Relaxed structures from a DFT study of these cases:
- (cyclopentadienyl)trimethoxohafnium adsorbed on a full inhibitor layer of bis(dimethylamino)dimethylsilane (bound by SiMe2(NMe2)2 + H* → SiC4H12N* + C2H7N; 1.7 per nm²) on amorphous HfO2 with 6.7 OH per nm²
- the reaction O-H* + HfCp(OMe)3 → O-Hf(C5H5)(OMe)2* + MeOH (HfCp(OMe)3 = (cyclopentadienyl)trimethoxohafnium) at a full inhibitor layer of bis(dimethylamino)dimethylsilane (bound by SiMe2(NMe2)2 + H* → SiC4H12N* + C2H7N; 1.7 per nm²) on amorphous HfO2 with 6.7 OH per nm²
- the reaction O-H* + HfCp(OMe)3 → O-Hf(OMe)3* + CpH (HfCp(OMe)3 = (cyclopentadienyl)trimethoxohafnium) at a full inhibitor layer of bis(dimethylamino)dimethylsilane (bound by SiMe2(NMe2)2 + H* → SiC4H12N* + C2H7N; 1.7 per nm²) on amorphous HfO2 with 6.7 OH per nm²
- the reaction O-[C4H12NSi]* + HfCp(OMe)3 → O-Hf(C5H5)(OMe)2* + [C4H12NSi]OMe (HfCp(OMe)3 = (cyclopentadienyl)trimethoxohafnium) at a full inhibitor layer of bis(dimethylamino)dimethylsilane (bound by SiMe2(NMe2)2 + H* → SiC4H12N* + C2H7N; 1.7 per nm²) on amorphous HfO2 with 6.7 OH per nm²
- (cyclopentadienyl)trimethoxohafnium adsorbed on a full inhibitor layer of bis(dimethylamino)dimethylsilane (bound by SiMe2(NMe2)2 + H* → SiC4H12N* + C2H7N; 1.7 per nm²), less one molecule per cell, on amorphous HfO2 with 6.7 OH per nm²
- the reaction O-H* + HfCp(OMe)3 → O-Hf(C5H5)(OMe)2* + MeOH (HfCp(OMe)3 = (cyclopentadienyl)trimethoxohafnium) at a full inhibitor layer of bis(dimethylamino)dimethylsilane (bound by SiMe2(NMe2)2 + H* → SiC4H12N* + C2H7N; 1.7 per nm²), less one molecule per cell, on amorphous HfO2 with 6.7 OH per nm²
- the reaction O-H* + HfCp(OMe)3 → O-Hf(OMe)3* + CpH (HfCp(OMe)3 = (cyclopentadienyl)trimethoxohafnium) at a full inhibitor layer of bis(dimethylamino)dimethylsilane (bound by SiMe2(NMe2)2 + H* → SiC4H12N* + C2H7N; 1.7 per nm²), less one molecule per cell, on amorphous HfO2 with 6.7 OH per nm²
- the reaction O-[C4H12NSi]* + HfCp(OMe)3 → O-Hf(C5H5)(OMe)2* + [C4H12NSi]OMe (HfCp(OMe)3 = (cyclopentadienyl)trimethoxohafnium) at a full inhibitor layer of bis(dimethylamino)dimethylsilane (bound by SiMe2(NMe2)2 + H* → SiC4H12N* + C2H7N; 1.7 per nm²), less one molecule per cell, on amorphous HfO2 with 6.7 OH per nm²

They can include metastable forms and reference structures, such as a clean host or a free molecule. Learned potentials proposed many of the starting structures, and made any amorphous part.

A slab (C16H50Hf29N2O66Si2), relaxed in r2SCAN+rVV10 with the first 49 atoms held:
165
Lattice="11.0452 0 0 -0.3012 10.8186 0 0 0 32.5" pbc="T T F"
H 3.936 6.808 6
O 4.147 7.473 6.655
H 0.503 1.544 7.021
H 2.618 3.776 7.005
O 1.034 0.885 7.479
O 1.971 3.436 7.627
H 6.892 8.544 7.691
O 1.544 9.102 7.869
O 9.528 8.735 8.066
Hf 3.057 7.979 8.209
H 4.377 10.627 8.22
O 2.018 6.307 8.3
O 4.565 9.685 8.312
O 6.901 8.257 8.61
Hf -0.088 9.996 8.559
O 10.165 4.413 8.75
Hf 2.333 1.742 8.914
O 4.261 1.958 8.916
Hf 1.026 4.792 8.981
H 6.879 6.044 8.958
O 9.872 0.572 9.287
O 6.962 5.309 9.578
O 7.571 2.533 9.751
Hf 8.725 8.243 9.782
O 1.72 0.124 9.932
Hf 5.617 9.168 10.042
O 1.548 3.061 10.13
Hf 8.717 4.309 10.109
O 3.958 7.954 10.117
Hf 5.618 2.347 10.356
O 9.403 6.454 10.389
O 10.53 9.066 10.431
O 5.564 0.263 10.567
Hf 8.797 1.012 10.78
O 7.66 9.826 10.836
O 0.983 5.385 10.872
O 5.046 4.194 10.951
O 6.887 7.56 10.973
O 9.74 2.813 11.216
Hf 6.206 5.764 11.69
O 1.466 8.172 11.661
Hf 0.733 10.249 11.7
Hf -0.152 6.857 11.828
Hf 0.517 3.438 11.92
O 7.726 4.499 11.956
O 4.279 2.079 12.061
O 6.846 1.814 12.203
Hf 3.387 7.977 12.179
O 5.192 9.052 12.168
O 9.969 0.187 12.263
O 1.008 1.493 12.363
O 4.179 6.135 12.361
Hf 5.184 0.318 12.649
O 10.271 5.037 12.587
O 2.777 10.186 12.579
Hf 4.042 3.941 12.825
O 9.402 8.115 12.815
Hf 7.371 8.666 12.763
O 2.06 4.064 13.142
O 6.784 6.868 13.481
O 6.721 10.45 13.486
Hf 7.436 3.183 13.588
O 5.787 4.363 13.647
O 0.445 9.905 13.731
O 0.408 6.846 13.894
Hf 10.765 1.064 13.99
O -0.055 3.144 14.182
O 8.839 1.782 14.324
O 3.008 8.098 14.254
O 4.474 0.064 14.54
Hf 10.252 5.138 14.571
O 3.812 2.72 14.662
Hf 10.155 8.617 14.744
Hf 2.262 10.088 14.746
O 6.446 1.88 14.894
O 8.282 4.735 14.863
O 7.886 8.726 14.931
Hf 7.857 0.192 15.148
O 1.531 1.197 15.104
Hf 1.876 3.305 15.07
H 5.554 5.242 15.121
O 3.193 5.137 15.241
Hf 7.521 6.677 15.432
Hf 1.917 6.797 15.358
O 9.578 10.523 15.366
O 9.563 6.834 15.589
O 0.757 4.982 15.835
Hf 4.798 1.531 15.927
O 0.967 8.612 15.865
O 5.711 5.711 15.993
O 6.536 0.27 16.748
O 3.142 10.771 16.724
H 8.669 2.847 16.843
O 2.747 3.232 17.052
O 5.337 3.232 17.145
Hf 4.054 4.965 17.073
H 6.266 3.498 17.233
O 2.895 6.74 17.183
O 7.515 7.189 17.413
H 6.417 10.521 17.529
H 5.067 8.776 17.624
H 2.894 7.567 17.79
H 9.017 0.283 17.865
H 2.309 3.039 17.888
C 8.543 3.05 17.916
H 10.724 7.65 17.999
H 0.945 0.745 18.133
O 7.914 4.29 18.097
H -0.027 5.028 18.078
H 7.473 8.737 18.103
H 9.471 9.521 18.054
H 0.521 9.814 18.18
Si 2.837 10.466 18.297
H 7.93 2.251 18.351
H 9.533 3.021 18.389
C 8.743 10.203 18.493
C 4.701 8.507 18.617
O 7.463 9.603 18.59
C 1.024 10.67 18.636
N 3.267 8.805 18.714
C 10.452 7.026 18.839
H 4.869 7.436 18.767
C 10.616 5.624 18.887
Hf 8.137 6.078 18.885
H 4.307 1.779 18.985
O 3.892 4.92 19.081
H 5.302 0.359 19.233
C 4.278 0.735 19.3
H 5.294 9.03 19.374
H 9.086 10.507 19.486
H 2.237 2.165 19.621
H 1.159 3.581 19.588
H 6.048 3.629 19.664
H 0.761 10.722 19.693
C 2.758 8.361 20.015
C 1.953 3.077 20.144
C 10.148 5.172 20.149
H 3.022 7.313 20.142
C 9.871 7.441 20.067
H 1.672 8.444 20.055
O 6.738 6.316 20.175
H 9.61 8.451 20.343
H 4.003 0.739 20.359
H 10.116 4.147 20.488
Si 3.378 4.268 20.478
H 6.238 2.162 20.643
C 6.003 3.237 20.677
C 9.7 6.292 20.877
H 3.192 8.928 20.854
H 1.505 2.754 21.09
N 4.7 3.469 21.252
H 6.797 3.727 21.264
H 1.716 5.93 21.298
H 5.368 7.357 21.282
C 6.194 6.649 21.412
C 2.618 5.464 21.705
H 5.802 5.756 21.911
H 9.261 6.273 21.863
H 3.298 6.248 22.041
H 6.945 7.12 22.06
H 4.703 1.75 22.482
C 4.542 2.838 22.541
H 2.306 4.904 22.592
H 3.541 3.002 22.943
H 5.263 3.23 23.275

A slab (C15H46Hf29N2O65Si2), relaxed in r2SCAN+rVV10 with the first 49 atoms held:
159
Lattice="11.0452 0 0 -0.3012 10.8186 0 0 0 32.5" pbc="T T F"
H 3.936 6.808 6
O 4.147 7.473 6.655
H 0.503 1.544 7.021
H 2.618 3.776 7.005
O 1.034 0.885 7.479
O 1.971 3.436 7.627
H 6.892 8.544 7.691
O 1.544 9.102 7.869
O 9.528 8.735 8.066
Hf 3.057 7.979 8.209
H 4.377 10.627 8.22
O 2.018 6.307 8.3
O 4.565 9.685 8.312
O 6.901 8.257 8.61
Hf -0.088 9.996 8.559
O 10.165 4.413 8.75
Hf 2.333 1.742 8.914
O 4.261 1.958 8.916
Hf 1.026 4.792 8.981
H 6.879 6.044 8.958
O 9.872 0.572 9.287
O 6.962 5.309 9.578
O 7.571 2.533 9.751
Hf 8.725 8.243 9.782
O 1.72 0.124 9.932
Hf 5.617 9.168 10.042
O 1.548 3.061 10.13
Hf 8.717 4.309 10.109
O 3.958 7.954 10.117
Hf 5.618 2.347 10.356
O 9.403 6.454 10.389
O 10.53 9.066 10.431
O 5.564 0.263 10.567
Hf 8.797 1.012 10.78
O 7.66 9.826 10.836
O 0.983 5.385 10.872
O 5.046 4.194 10.951
O 6.887 7.56 10.973
O 9.74 2.813 11.216
Hf 6.206 5.764 11.69
O 1.466 8.172 11.661
Hf 0.733 10.249 11.7
Hf -0.152 6.857 11.828
Hf 0.517 3.438 11.92
O 7.726 4.499 11.956
O 4.279 2.079 12.061
O 6.846 1.814 12.203
Hf 3.387 7.977 12.179
O 5.192 9.052 12.168
O 9.973 0.185 12.265
O 1.007 1.497 12.365
O 4.177 6.13 12.359
Hf 5.17 0.308 12.637
O 10.28 5.038 12.599
O 2.782 10.189 12.571
Hf 4.039 3.941 12.821
O 9.406 8.114 12.801
Hf 7.37 8.679 12.757
O 2.06 4.056 13.148
O 6.766 6.883 13.476
O 6.71 10.461 13.487
Hf 7.454 3.174 13.592
O 5.791 4.342 13.64
O 0.449 9.914 13.732
O 0.396 6.863 13.904
Hf 10.778 1.066 13.998
O -0.05 3.151 14.208
O 3.013 8.108 14.243
O 8.85 1.765 14.301
O 4.476 0.087 14.534
Hf 10.247 5.146 14.585
O 3.826 2.736 14.685
Hf 10.15 8.615 14.731
Hf 2.262 10.098 14.752
O 8.284 4.728 14.851
O 7.908 8.75 14.884
O 6.504 1.895 14.992
Hf 7.875 0.175 15.146
O 1.55 1.208 15.105
Hf 1.88 3.327 15.085
H 5.62 5.12 15.053
O 3.186 5.156 15.228
Hf 7.492 6.695 15.423
Hf 1.924 6.82 15.356
O 9.596 10.525 15.391
O 9.534 6.843 15.603
Hf 4.8 1.53 15.931
O 0.759 5.009 15.85
O 5.744 5.612 15.927
O 0.984 8.631 15.855
O 6.524 0.136 16.746
O 3.159 10.768 16.727
H 8.807 3.187 16.928
Hf 4.104 4.986 17.037
O 2.762 3.272 17.069
O 2.993 6.811 17.137
O 5.349 3.212 17.176
H 6.286 3.449 17.165
H 6.071 10.125 17.212
O 7.253 7.351 17.308
H 10.184 8.456 17.671
H 2.925 7.611 17.753
H 2.309 3.125 17.906
H -0.034 5.923 17.908
H 1.046 1.117 18.03
C 8.824 3.479 17.988
H 0.341 10.236 17.958
O 8.095 4.659 18.173
H 5.061 8.73 18.182
H 9.874 3.601 18.29
Si 2.741 10.557 18.295
C 1.242 0.149 18.502
H 8.39 2.663 18.579
C 10.115 7.854 18.562
C 10.564 6.521 18.692
Hf 8.066 6.502 18.841
N 3.046 8.897 18.809
H 4.163 1.877 19.036
O 3.982 5.04 19.04
C 4.45 8.549 19.069
H 5.225 0.494 19.165
C 4.189 0.818 19.297
H 4.532 7.482 19.288
H 0.903 0.191 19.538
H 1.24 3.949 19.628
H 6.182 3.867 19.62
H 2.141 2.422 19.787
C 9.563 8.261 19.802
H 1.168 8.713 19.755
H 2.229 7.32 19.915
C 2.201 8.41 19.902
H 4.873 9.1 19.919
C 10.302 6.108 20.024
H 9.127 9.226 20.016
C 1.963 3.397 20.241
O 6.747 6.594 20.25
H 3.963 0.751 20.365
H 6.347 2.3 20.433
H 10.497 5.128 20.436
Si 3.511 4.452 20.478
C 6.118 3.366 20.582
C 9.694 7.18 20.707
H 2.543 8.77 20.884
H 1.469 3.206 21.199
N 4.807 3.54 21.157
H 6.904 3.783 21.232
H 1.929 6.028 21.61
C 6.364 6.751 21.578
C 2.97 5.725 21.745
H 3.587 6.622 21.746
H 9.351 7.166 21.73
H 5.633 7.563 21.672
H 5.9 5.833 21.955
H 7.22 6.996 22.219
H 4.884 1.796 22.338
C 4.653 2.868 22.424
H 3.05 5.274 22.739
H 3.628 2.952 22.794
H 5.321 3.281 23.196

A slab (C8H36Hf28N2O63Si2), relaxed in r2SCAN+rVV10 with the first 49 atoms held:
139
Lattice="11.0452 0 0 -0.3012 10.8186 0 0 0 30" pbc="T T F"
H 3.936 6.808 6
O 4.147 7.473 6.655
H 0.503 1.544 7.021
H 2.618 3.776 7.005
O 1.034 0.885 7.479
O 1.971 3.436 7.627
H 6.892 8.544 7.691
O 1.544 9.102 7.87
O 9.528 8.735 8.066
Hf 3.057 7.979 8.209
H 4.377 10.627 8.22
O 2.018 6.307 8.3
O 4.565 9.685 8.312
O 6.901 8.257 8.61
Hf -0.088 9.996 8.559
O 10.165 4.413 8.75
Hf 2.333 1.742 8.914
O 4.261 1.958 8.916
Hf 1.026 4.792 8.981
H 6.879 6.044 8.958
O 9.872 0.572 9.287
O 6.962 5.309 9.578
O 7.571 2.533 9.751
Hf 8.725 8.243 9.782
O 1.72 0.124 9.932
Hf 5.617 9.168 10.042
O 1.548 3.061 10.13
Hf 8.717 4.309 10.109
O 3.958 7.954 10.117
Hf 5.618 2.347 10.356
O 9.403 6.454 10.389
O 10.53 9.066 10.431
O 5.564 0.263 10.567
Hf 8.797 1.012 10.78
O 7.66 9.826 10.836
O 0.983 5.385 10.872
O 5.046 4.194 10.951
O 6.887 7.56 10.973
O 9.74 2.813 11.216
Hf 6.206 5.764 11.69
O 1.466 8.172 11.661
Hf 0.733 10.249 11.7
Hf -0.152 6.857 11.828
Hf 0.517 3.438 11.92
O 7.726 4.499 11.956
O 4.279 2.079 12.061
O 6.846 1.814 12.203
Hf 3.387 7.977 12.179
O 5.192 9.052 12.168
O 9.974 0.176 12.263
O 1.003 1.493 12.359
O 4.181 6.123 12.352
Hf 5.148 0.297 12.631
O 10.291 5.041 12.601
O 2.786 10.191 12.555
Hf 7.38 8.705 12.74
Hf 4.04 3.952 12.827
O 9.405 8.109 12.787
O 2.07 4.001 13.148
O 6.749 6.899 13.469
O 6.696 10.471 13.481
Hf 7.496 3.156 13.586
O 5.812 4.307 13.611
O 0.457 9.916 13.735
O 0.376 6.895 13.915
Hf 10.797 1.072 14
O -0.053 3.16 14.225
O 3.011 8.117 14.236
O 8.869 1.745 14.267
O 4.463 0.052 14.542
Hf 10.241 5.168 14.585
Hf 10.15 8.606 14.737
O 3.866 2.759 14.843
O 8.293 4.717 14.822
O 7.943 8.777 14.834
Hf 2.251 10.084 14.767
H 5.777 4.908 14.948
Hf 7.909 0.155 15.132
O 1.564 1.228 15.111
O 6.564 1.907 15.054
Hf 1.879 3.342 15.117
O 3.233 5.207 15.112
Hf 7.437 6.714 15.371
Hf 1.933 6.811 15.371
O 9.625 10.53 15.396
O 9.474 6.856 15.629
O 0.781 5.064 15.794
O 5.865 5.367 15.864
O 1.008 8.634 15.864
Hf 4.882 1.433 15.953
O 6.231 10.803 16.699
O 3.107 10.789 16.799
Hf 4.177 4.9 16.909
O 6.722 7.668 16.988
H 6.114 9.876 16.974
O 2.466 3.582 17.184
O 3.012 6.684 17.164
O 4.974 2.941 17.427
H 7.663 4.567 17.484
H 8.126 2.878 17.558
H 6.158 7.178 17.601
H 2.744 2.811 17.689
H 3.033 7.489 17.758
H 0.128 9.935 17.772
H 0.694 0.847 17.887
H 5.71 3.049 18.123
C 7.967 3.775 18.168
Si 2.489 10.493 18.291
C 0.646 10.704 18.343
H 8.92 4.049 18.637
O 5.121 5.529 18.593
H 5.003 9.28 18.697
N 2.937 8.866 18.832
N 6.911 3.534 19.156
H 7.873 6.651 19.326
H 0.997 8.196 19.305
H 4.642 0.944 19.429
H 3.15 1.881 19.447
H 4.605 7.712 19.399
C 4.304 8.762 19.355
H 0.27 10.707 19.37
C 3.556 0.869 19.523
H 7.469 1.536 19.476
C 1.995 8.205 19.741
Si 6.094 4.983 19.772
H 2.305 7.166 19.894
C 7.279 2.446 20.056
C 7.35 6.285 20.213
H 4.398 9.194 20.362
H 3.334 0.521 20.538
H 8.19 2.669 20.63
H 6.87 7.147 20.683
H 1.948 8.691 20.727
H 6.471 2.239 20.756
H 8.095 5.898 20.913
H 4.428 3.636 21.023
C 5.093 4.472 21.255
H 4.467 5.312 21.566
H 5.712 4.187 22.108

A slab (C16H50Hf29N2O66Si2), relaxed in r2SCAN+rVV10 with the first 49 atoms held:
165
Lattice="11.0452 0 0 -0.3012 10.8186 0 0 0 32.5" pbc="T T F"
H 3.936 6.808 6
O 4.147 7.473 6.655
H 0.503 1.544 7.021
H 2.618 3.776 7.005
O 1.034 0.885 7.479
O 1.971 3.436 7.627
H 6.892 8.544 7.691
O 1.544 9.102 7.869
O 9.528 8.735 8.066
Hf 3.057 7.979 8.209
H 4.377 10.627 8.22
O 2.018 6.307 8.3
O 4.565 9.685 8.312
O 6.901 8.257 8.61
Hf -0.088 9.996 8.559
O 10.165 4.413 8.75
Hf 2.333 1.742 8.914
O 4.261 1.958 8.916
Hf 1.026 4.792 8.981
H 6.879 6.044 8.958
O 9.872 0.572 9.287
O 6.962 5.309 9.578
O 7.571 2.533 9.751
Hf 8.725 8.243 9.782
O 1.72 0.124 9.932
Hf 5.617 9.168 10.042
O 1.548 3.061 10.13
Hf 8.717 4.309 10.109
O 3.958 7.954 10.117
Hf 5.618 2.347 10.356
O 9.403 6.454 10.389
O 10.53 9.066 10.431
O 5.564 0.263 10.567
Hf 8.797 1.012 10.78
O 7.66 9.826 10.836
O 0.983 5.385 10.872
O 5.046 4.194 10.951
O 6.887 7.56 10.973
O 9.74 2.813 11.216
Hf 6.206 5.764 11.69
O 1.466 8.172 11.661
Hf 0.733 10.249 11.7
Hf -0.152 6.857 11.828
Hf 0.517 3.438 11.92
O 7.726 4.499 11.956
O 4.279 2.079 12.061
O 6.846 1.814 12.203
Hf 3.387 7.977 12.179
O 5.192 9.052 12.168
O 9.963 0.164 12.254
O 0.996 1.479 12.334
O 4.171 6.121 12.328
O 2.794 10.196 12.543
Hf 5.139 0.296 12.633
O 10.299 5.048 12.645
Hf 7.378 8.709 12.74
Hf 4.039 3.989 12.787
O 9.406 8.106 12.771
O 2.096 3.951 13.177
O 6.735 6.898 13.465
O 6.677 10.465 13.495
Hf 7.46 3.134 13.595
O 5.785 4.291 13.604
O 0.451 9.91 13.723
O 0.395 6.909 13.917
Hf 10.776 1.057 13.971
O 8.856 1.73 14.236
O -0.041 3.129 14.165
O 3.069 8.172 14.238
O 4.426 0.168 14.539
Hf 10.171 5.054 14.646
Hf 10.144 8.581 14.718
O 8.22 4.696 14.788
O 7.963 8.776 14.814
Hf 2.248 10.114 14.76
H 5.792 4.884 15.001
Hf 7.914 0.147 15.136
O 1.568 1.213 15.072
O 6.565 1.89 15.089
O 3.915 2.877 15.114
Hf 1.889 3.255 15.139
O 3.306 5.356 15.09
Hf 1.937 6.869 15.302
Hf 7.396 6.69 15.358
O 9.633 10.522 15.388
O 9.442 6.817 15.583
O 0.838 5.12 15.714
O 1.032 8.666 15.847
O 5.886 5.315 15.914
Hf 4.921 1.384 16.067
O 6.224 10.735 16.689
O 10.228 3.786 16.824
Hf 4.112 4.69 16.836
O 6.551 7.79 16.829
O 3.072 10.772 16.778
H 8.342 2.944 16.878
H 6.154 9.792 16.948
H 9.701 1.796 17.045
O 2.32 3.631 17.14
C 9.338 2.798 17.311
O 2.428 6.322 17.365
H 5.958 7.3 17.412
H -0.004 10.561 17.418
O 5.039 2.867 17.553
H 4.477 8.862 17.737
Hf 0.688 4.782 17.838
H 7.776 4.773 17.854
H 2.461 7.12 17.938
H 9.456 7.887 17.974
H 0.795 1.294 18.11
C 0.853 0.207 18.232
H 0.093 8.426 18.152
O 10.831 6.41 18.344
Si 2.355 10.595 18.253
H 9.256 2.837 18.402
H 7.918 6.434 18.442
H 5.349 2.97 18.492
O 4.852 5.564 18.485
C 10.395 7.714 18.518
C 7.728 5.402 18.744
C 4.113 8.662 18.745
N 2.679 8.952 18.81
H 4.293 7.61 18.965
H 8.845 10.071 19.031
H 6.703 0.17 19.148
H 3.17 1.975 19.232
H 0.069 10.783 19.183
H 8.55 5.119 19.405
C 3.45 0.948 19.472
H 4.541 0.894 19.513
O 0.588 3.8 19.501
Si 6.059 5.329 19.549
H 4.7 9.258 19.46
H 10.202 7.913 19.579
C 8.216 10.1 19.91
C 6.956 10.57 19.977
C 2.176 8.623 20.142
H 7.793 3.034 20.209
N 5.797 3.712 20.209
H 2.198 7.538 20.301
H 1.144 8.952 20.26
H 10.603 2.274 20.414
H 3.074 0.725 20.476
H 6.316 7.58 20.541
C 0.352 3.005 20.615
H 3.75 4.086 20.563
H 1.254 2.448 20.896
C 6.945 3.114 20.889
C 5.991 6.603 20.91
H 2.781 9.084 20.94
C 4.614 3.655 21.074
H 6.695 2.107 21.23
H 4.377 2.618 21.319
H 4.989 6.728 21.327
H 8.894 8.555 21.267
C 8.628 9.62 21.266
C 6.458 10.425 21.343
H 0.045 3.616 21.472
H 9.519 10.149 21.634
H 6.663 6.33 21.73
H 5.465 10.705 21.67
H 7.26 3.691 21.773
H 4.767 4.199 22.018
C 7.421 9.882 22.112
H 7.354 9.643 23.164

A slab (C11H44Hf29N2O66Si2), relaxed in r2SCAN+rVV10 with the first 49 atoms held:
154
Lattice="11.0452 0 0 -0.3012 10.8186 0 0 0 32.5" pbc="T T F"
H 3.936 6.808 6
O 4.147 7.473 6.655
H 0.503 1.544 7.021
H 2.618 3.776 7.005
O 1.034 0.885 7.479
O 1.971 3.436 7.627
H 6.892 8.544 7.691
O 1.544 9.102 7.869
O 9.528 8.735 8.066
Hf 3.057 7.979 8.209
H 4.377 10.627 8.22
O 2.018 6.307 8.3
O 4.565 9.685 8.312
O 6.901 8.257 8.61
Hf -0.088 9.996 8.559
O 10.165 4.413 8.75
Hf 2.333 1.742 8.914
O 4.261 1.958 8.916
Hf 1.026 4.792 8.981
H 6.879 6.044 8.958
O 9.872 0.572 9.287
O 6.962 5.309 9.578
O 7.571 2.533 9.751
Hf 8.725 8.243 9.782
O 1.72 0.124 9.932
Hf 5.617 9.168 10.042
O 1.548 3.061 10.13
Hf 8.717 4.309 10.109
O 3.958 7.954 10.117
Hf 5.618 2.347 10.356
O 9.403 6.454 10.389
O 10.53 9.066 10.431
O 5.564 0.263 10.567
Hf 8.797 1.012 10.78
O 7.66 9.826 10.836
O 0.983 5.385 10.872
O 5.046 4.194 10.951
O 6.887 7.56 10.973
O 9.74 2.813 11.216
Hf 6.206 5.764 11.69
O 1.466 8.172 11.661
Hf 0.733 10.249 11.7
Hf -0.152 6.857 11.828
Hf 0.517 3.438 11.92
O 7.726 4.499 11.956
O 4.279 2.079 12.061
O 6.846 1.814 12.203
Hf 3.387 7.977 12.179
O 5.192 9.052 12.168
O 9.964 0.165 12.252
O 0.997 1.48 12.335
O 4.17 6.12 12.329
O 2.794 10.197 12.541
Hf 5.141 0.297 12.632
O 10.299 5.047 12.644
Hf 7.377 8.706 12.743
Hf 4.038 3.989 12.789
O 9.404 8.105 12.772
O 2.095 3.953 13.179
O 6.731 6.896 13.466
O 6.678 10.463 13.497
Hf 7.459 3.134 13.596
O 5.785 4.291 13.607
O 0.45 9.91 13.722
O 0.399 6.91 13.913
Hf 10.776 1.057 13.969
O 8.855 1.729 14.236
O -0.043 3.128 14.168
O 3.074 8.175 14.238
O 4.427 0.168 14.535
Hf 10.175 5.053 14.645
Hf 10.145 8.58 14.719
O 8.222 4.694 14.791
O 7.957 8.77 14.82
Hf 2.25 10.115 14.754
H 5.787 4.884 15.012
Hf 7.913 0.145 15.138
O 1.566 1.213 15.074
O 6.565 1.889 15.091
O 3.911 2.876 15.11
Hf 1.887 3.256 15.142
O 3.308 5.357 15.093
Hf 1.94 6.872 15.301
Hf 7.404 6.681 15.359
O 9.631 10.52 15.382
O 9.447 6.814 15.579
O 0.839 5.13 15.713
O 1.029 8.665 15.845
O 5.885 5.313 15.924
Hf 4.921 1.382 16.067
O 6.235 10.748 16.705
O 10.239 3.798 16.826
Hf 4.106 4.686 16.842
O 3.073 10.754 16.765
H 8.372 2.918 16.909
O 6.618 7.744 16.887
H 9.757 1.793 16.986
H 6.159 9.816 16.987
O 2.313 3.639 17.14
C 9.385 2.777 17.302
O 2.429 6.332 17.37
H 0 10.546 17.391
H 6.029 7.242 17.463
O 5.01 2.856 17.551
H 4.506 8.799 17.678
Hf 0.691 4.814 17.84
H 7.757 4.678 17.924
H 2.469 7.145 17.93
H 9.39 7.865 17.959
H 0.806 1.251 18.135
C 0.853 0.16 18.224
H 0.004 8.45 18.181
Si 2.357 10.552 18.237
O 10.803 6.426 18.347
H 9.343 2.775 18.397
H 5.253 2.948 18.518
O 4.843 5.521 18.52
C 10.319 7.715 18.526
H 7.916 6.317 18.555
C 4.166 8.658 18.703
C 7.705 5.282 18.832
N 2.723 8.907 18.777
H 4.376 7.626 18.987
H 3.167 1.927 19.224
H 0.055 10.707 19.159
H 4.752 9.318 19.363
H 4.535 0.841 19.504
C 3.445 0.899 19.462
O 0.62 3.847 19.513
H 8.511 4.967 19.499
Si 6.019 5.203 19.598
H 10.095 7.901 19.585
H 7.624 2.742 19.866
C 2.229 8.563 20.111
N 5.71 3.557 20.171
H 1.18 8.838 20.215
H 2.308 7.482 20.276
H 3.064 0.674 20.464
H 10.698 2.315 20.48
C 6.837 2.745 20.62
C 0.435 3.068 20.646
H 3.741 4.037 20.75
H 6.259 7.397 20.7
H 6.511 1.711 20.773
H 1.356 2.536 20.913
H 2.801 9.06 20.909
C 5.919 6.409 21.02
C 4.611 3.503 21.139
H 4.316 2.468 21.318
H 4.903 6.517 21.407
H 0.135 3.687 21.501
H 7.268 3.099 21.569
H 6.563 6.095 21.846
H 4.891 3.949 22.104
